Relaxed structures: Y3TlZnP4

A uniaxial stress strained Y3TlZnP4 along [111]. Positive strain is tensile. Indices refer to the conventional cell of the ordered crystal (P-43m). The atoms and the rest of the lattice relaxed, so that the only stress is the imposed one.

Y3TlZnP4 (P-43m), -1.6% uniaxial strain along [111], relaxed in PBE (GPAW):
{"group": "R3m", "cell": {"a": 9.224, "c": 11.042}, "sites": [["P", "3a", 0, 0, 0.2248], ["P", "9b", 0.1861, 0.3721, 0.59], ["Tl", "3a", 0, 0, 0.5049], ["Y", "9b", 0.1676, 0.3352, 0.834], ["Zn", "3a", 0, 0, 0.9984]]}

Y3TlZnP4 (P-43m), -0.8% uniaxial strain along [111], relaxed in PBE (GPAW):
{"group": "R3m", "cell": {"a": 9.193, "c": 11.132}, "sites": [["P", "3a", 0, 0, 0.2236], ["P", "9b", 0.1855, 0.3711, 0.5913], ["Tl", "3a", 0, 0, 0.5024], ["Y", "9b", 0.1671, 0.3342, 0.8337], ["Zn", "3a", 0, 0, 0.9992]]}

Y3TlZnP4 (P-43m), +0.8% uniaxial strain along [111], relaxed in PBE (GPAW):
{"group": "R3m", "cell": {"a": 9.132, "c": 11.312}, "sites": [["P", "3a", 0, 0, 0.7787], ["P", "9b", 0.0358, 0.5179, 0.7396], ["Tl", "3a", 0, 0, 0.5022], ["Y", "9b", 0.1671, 0.3342, 0.8337], ["Zn", "3a", 0, 0, 0.9992]]}

Y3TlZnP4 (P-43m), +1.6% uniaxial strain along [111], relaxed in PBE (GPAW):
{"group": "R3m", "cell": {"a": 9.101, "c": 11.401}, "sites": [["P", "3a", 0, 0, 0.7798], ["P", "9b", 0.0348, 0.5174, 0.7385], ["Tl", "3a", 0, 0, 0.5042], ["Y", "9b", 0.1676, 0.3351, 0.834], ["Zn", "3a", 0, 0, 0.9986]]}

Y3TlZnP4 (P-43m), +1.6% uniaxial strain along [111], other dimensions held, relaxed in PBE (GPAW):
{"group": "R3m", "cell": {"a": 9.163, "c": 11.401}, "sites": [["P", "3a", 0, 0, 0.7801], ["P", "9b", 0.0367, 0.5184, 0.7389], ["Tl", "3a", 0, 0, 0.5028], ["Y", "9b", 0.1673, 0.3346, 0.8338], ["Zn", "3a", 0, 0, 0.999]]}
